Relaxed structures: Cmc21 Bi2GeO5(100) on F-43m BN(110)

2 cells of Bi2GeO5(100) on 6 of BN(110), with [001] along [1-10]; the film is strained by −1.2% and −4.7% in the plane and +2.3% along its normal. The learned potential PET-MAD placed the film on the substrate, for up to three pairs of terminations. DFT then relaxed up to 6 Å on each side of the interface, with the rest of the substrate held and the rest of the film rigid, and the same atoms of each slab alone.

The interface (66 B, 24 Bi, 12 Ge, 66 N and 60 O atoms), relaxed in r2SCAN+rVV10:
228
Lattice="5.1061 0 0 0 10.8317 0 0 0 50.4" pbc="T T F"
N 1.276 2.765 6.508
N 3.829 2.765 6.508
N 1.276 6.375 6.508
N 3.829 6.375 6.508
N 1.276 9.986 6.508
N 3.829 9.986 6.508
B 2.553 3.421 6.727
B 5.106 3.421 6.727
B 2.553 7.031 6.727
B 5.106 7.031 6.727
B 2.553 10.642 6.727
B 5.106 10.642 6.727
N 0 0.923 7.748
N 2.553 0.923 7.748
B 1.276 1.801 7.73
B 3.829 1.801 7.73
N 0 4.534 7.748
N 2.553 4.534 7.748
B 1.276 5.412 7.73
B 3.829 5.412 7.73
N 0 8.144 7.748
N 2.553 8.144 7.748
B 1.276 9.022 7.73
B 3.829 9.022 7.73
N 1.276 2.706 9.055
N 3.829 2.706 9.055
B 0 3.607 9.071
B 2.553 3.607 9.071
N 1.276 6.317 9.055
N 3.829 6.317 9.055
B 0 7.217 9.071
B 2.553 7.217 9.071
N 1.276 9.928 9.055
N 3.829 9.928 9.055
B 0 10.828 9.071
B 2.553 10.828 9.071
N 0 0.903 10.324
N 2.553 0.903 10.324
B 1.276 1.805 10.324
B 3.83 1.805 10.324
N 0 4.513 10.324
N 2.553 4.513 10.324
B 1.276 5.416 10.324
B 3.83 5.416 10.324
N 0 8.124 10.324
N 2.553 8.124 10.324
B 1.276 9.026 10.324
B 3.83 9.026 10.324
B 0 0 11.6
B 2.553 0 11.6
N 1.276 2.708 11.6
N 3.83 2.708 11.6
B 0 3.611 11.6
B 2.553 3.611 11.6
N 1.276 6.319 11.6
N 3.83 6.319 11.6
B 0 7.221 11.6
B 2.553 7.221 11.6
N 1.276 9.929 11.6
N 3.83 9.929 11.6
N 0 0.903 12.877
N 2.553 0.903 12.877
B 1.276 1.805 12.877
B 3.83 1.805 12.877
N 0 4.513 12.877
N 2.553 4.513 12.877
B 1.276 5.416 12.877
B 3.83 5.416 12.877
N 0 8.124 12.877
N 2.553 8.124 12.877
B 1.276 9.026 12.877
B 3.83 9.026 12.877
B 0 0 14.153
B 2.553 0 14.153
N 1.276 2.708 14.153
N 3.83 2.708 14.153
B 0 3.611 14.153
B 2.553 3.611 14.153
N 1.276 6.319 14.153
N 3.83 6.319 14.153
B 0 7.221 14.153
B 2.553 7.221 14.153
N 1.276 9.929 14.153
N 3.83 9.929 14.153
N 0 0.903 15.43
N 2.553 0.903 15.43
B 1.276 1.805 15.43
B 3.83 1.805 15.43
N 0 4.513 15.43
N 2.553 4.513 15.43
B 1.276 5.416 15.43
B 3.83 5.416 15.43
N 0 8.124 15.43
N 2.553 8.124 15.43
B 1.276 9.026 15.43
B 3.83 9.026 15.43
B 0 0.011 16.719
B 2.555 0.009 16.723
N 1.278 2.707 16.733
N 3.829 2.707 16.732
B 2.558 3.596 16.723
B 5.102 3.596 16.725
N 1.276 6.308 16.697
N 3.83 6.305 16.699
B 2.556 7.206 16.654
B 5.103 7.207 16.654
N 1.278 9.938 16.678
N 3.83 9.936 16.688
N 2.551 8.136 17.9
N 5.105 8.14 17.901
B 1.276 9.037 17.949
B 3.827 9.023 17.947
N 2.553 0.883 18.047
N 5.105 0.885 18.03
B 1.278 1.764 18.042
N 0.006 4.547 18.043
N 2.55 4.546 18.041
B 1.278 5.395 17.977
B 3.83 5.406 18.017
B 3.829 1.784 18.096
B 2.579 7.151 18.955
B 5.076 7.153 18.952
N 1.272 6.496 19.241
N 1.274 9.817 19.188
N 3.826 9.823 19.194
B 0.014 10.644 19.247
N 1.281 2.723 19.268
N 3.834 2.757 19.3
B 2.582 3.572 19.307
B 5.09 3.573 19.31
N 3.829 6.499 19.278
B 2.538 10.626 19.271
O 5.024 0.428 20.582
O 0.022 4.344 20.647
O 2.55 4.358 20.63
O 2.622 0.364 20.678
Bi 1.254 1.739 21.285
Bi 1.257 5.865 21.406
Bi 3.854 9.722 21.687
Bi 3.784 3.652 22.181
O 4.247 5.679 22.841
O 1.897 9.544 22.937
O 4.441 0.503 23.081
O 1.755 4.224 23.219
O 4.852 8.136 24.154
Ge 3.987 6.596 24.341
O 2.273 7.037 24.336
Ge 1.472 8.649 24.337
O 2.238 1.704 24.408
Ge 3.939 1.191 24.551
O 4.776 2.808 24.561
Ge 1.394 3.254 24.606
O 4.319 5.868 25.883
O 1.629 9.285 25.964
O 4.158 0.526 26.127
O 1.679 3.864 26.19
Bi 1.454 0.729 27.143
Bi 4.008 3.661 27.145
Bi 1.454 6.145 27.143
Bi 4.008 9.077 27.145
O 0.236 4.873 28.444
O 2.789 4.935 28.445
O 0.236 10.289 28.444
O 2.789 10.351 28.445
O 0.236 2.167 28.487
O 2.789 2.223 28.487
O 0.236 7.583 28.487
O 2.789 7.638 28.487
Bi 4.009 0.951 29.789
Bi 1.456 3.439 29.788
Bi 4.009 6.367 29.789
Bi 1.456 8.855 29.788
O 1.758 1.228 30.924
O 4.309 3.166 30.919
O 1.758 6.644 30.924
O 4.309 8.582 30.919
O 4.853 0.048 32.478
Ge 1.471 0.516 32.477
Ge 4.025 3.874 32.475
O 2.3 4.342 32.476
O 4.853 5.464 32.478
Ge 1.471 5.932 32.477
Ge 4.025 9.29 32.475
O 2.3 9.758 32.476
O 1.756 1.227 34.032
O 4.309 3.161 34.029
O 1.756 6.642 34.032
O 4.309 8.577 34.029
Bi 4.008 0.953 35.164
Bi 1.454 3.437 35.163
Bi 4.008 6.369 35.164
Bi 1.454 8.853 35.163
O 0.236 2.165 36.463
O 2.789 2.227 36.464
O 0.236 4.875 36.506
O 2.789 4.931 36.506
O 0.236 7.581 36.463
O 2.789 7.643 36.464
O 0.236 10.291 36.506
O 2.789 10.347 36.506
Bi 1.456 0.731 37.807
Bi 4.009 3.659 37.808
Bi 1.456 6.147 37.807
Bi 4.009 9.075 37.808
O 4.137 0.698 38.804
O 1.584 3.702 38.806
O 4.137 6.113 38.804
O 1.584 9.118 38.806
Ge 4.039 1.13 40.488
Ge 1.484 3.27 40.49
Ge 4.039 6.546 40.488
Ge 1.484 8.686 40.49
O 2.401 1.749 40.827
O 4.954 2.65 40.828
O 2.401 7.165 40.827
O 4.954 8.066 40.828
O 2.13 4.487 41.53
O 4.683 5.329 41.53
O 2.13 9.902 41.53
O 4.683 10.745 41.53
Bi 1.283 0.561 43.091
Bi 3.838 3.836 43.095
Bi 1.283 5.977 43.091
Bi 3.838 9.252 43.095
O 3.194 0.218 43.88
O 0.642 4.182 43.885
O 3.194 5.634 43.88
O 0.642 9.598 43.885

The strained slab of Cmc21 Bi2GeO5(100) alone (24 Bi, 12 Ge and 60 O atoms), relaxed in r2SCAN+rVV10:
96
Lattice="5.1061 0 0 0 10.8317 0 0 0 35.84" pbc="T T F"
O 3.209 0.249 6.542
O 0.656 4.188 6.542
O 3.21 5.665 6.543
O 0.656 9.604 6.541
Bi 1.276 0.587 7.297
Bi 3.83 3.85 7.296
Bi 1.276 6.003 7.297
Bi 3.829 9.265 7.296
O 2.147 4.513 8.882
O 4.7 5.338 8.881
O 2.147 9.929 8.882
O 4.7 10.753 8.881
O 2.404 1.775 9.567
O 4.957 2.66 9.566
O 2.404 7.19 9.567
O 4.957 8.076 9.566
Ge 4.035 1.141 9.91
Ge 1.482 3.294 9.911
Ge 4.036 6.557 9.911
Ge 1.482 8.709 9.911
O 4.119 0.719 11.596
O 1.564 3.715 11.597
O 4.118 6.134 11.596
O 1.564 9.131 11.597
Bi 1.46 0.748 12.584
Bi 4.014 3.68 12.585
Bi 1.46 6.164 12.584
Bi 4.014 9.095 12.585
O 0.242 2.186 13.927
O 2.795 2.241 13.927
O 0.242 4.892 13.884
O 2.795 4.954 13.885
O 0.242 7.601 13.927
O 2.795 7.657 13.927
O 0.242 10.307 13.884
O 2.795 10.37 13.885
Bi 4.015 0.97 15.229
Bi 1.462 3.458 15.228
Bi 4.015 6.386 15.229
Bi 1.462 8.874 15.228
O 1.764 1.247 16.364
O 4.315 3.185 16.359
O 1.764 6.662 16.364
O 4.315 8.601 16.359
O 4.859 0.067 17.919
Ge 1.477 0.535 17.918
Ge 4.031 3.892 17.915
O 2.306 4.361 17.916
O 4.859 5.482 17.919
Ge 1.477 5.951 17.918
Ge 4.031 9.308 17.915
O 2.306 9.777 17.916
O 1.762 1.245 19.472
O 4.315 3.179 19.469
O 1.762 6.661 19.472
O 4.315 8.595 19.469
Bi 4.014 0.972 20.605
Bi 1.46 3.456 20.603
Bi 4.014 6.388 20.605
Bi 1.46 8.872 20.603
O 0.242 2.184 21.904
O 2.795 2.246 21.904
O 0.242 4.893 21.947
O 2.795 4.949 21.947
O 0.242 7.6 21.904
O 2.795 7.662 21.904
O 0.242 10.309 21.947
O 2.795 10.365 21.947
Bi 1.462 0.75 23.247
Bi 4.015 3.678 23.248
Bi 1.462 6.166 23.247
Bi 4.015 9.093 23.248
O 4.142 0.716 24.244
O 1.589 3.721 24.246
O 4.142 6.132 24.244
O 1.589 9.137 24.246
Ge 4.044 1.149 25.928
Ge 1.49 3.288 25.93
Ge 4.044 6.565 25.928
Ge 1.49 8.704 25.93
O 2.406 1.768 26.267
O 4.96 2.669 26.268
O 2.406 7.184 26.267
O 4.96 8.085 26.268
O 2.136 4.505 26.97
O 4.689 5.348 26.97
O 2.136 9.921 26.97
O 4.689 10.764 26.97
Bi 1.289 0.58 28.531
Bi 3.844 3.854 28.535
Bi 1.289 5.996 28.531
Bi 3.844 9.27 28.535
O 3.2 0.236 29.32
O 0.648 4.201 29.326
O 3.2 5.652 29.32
O 0.648 9.617 29.326
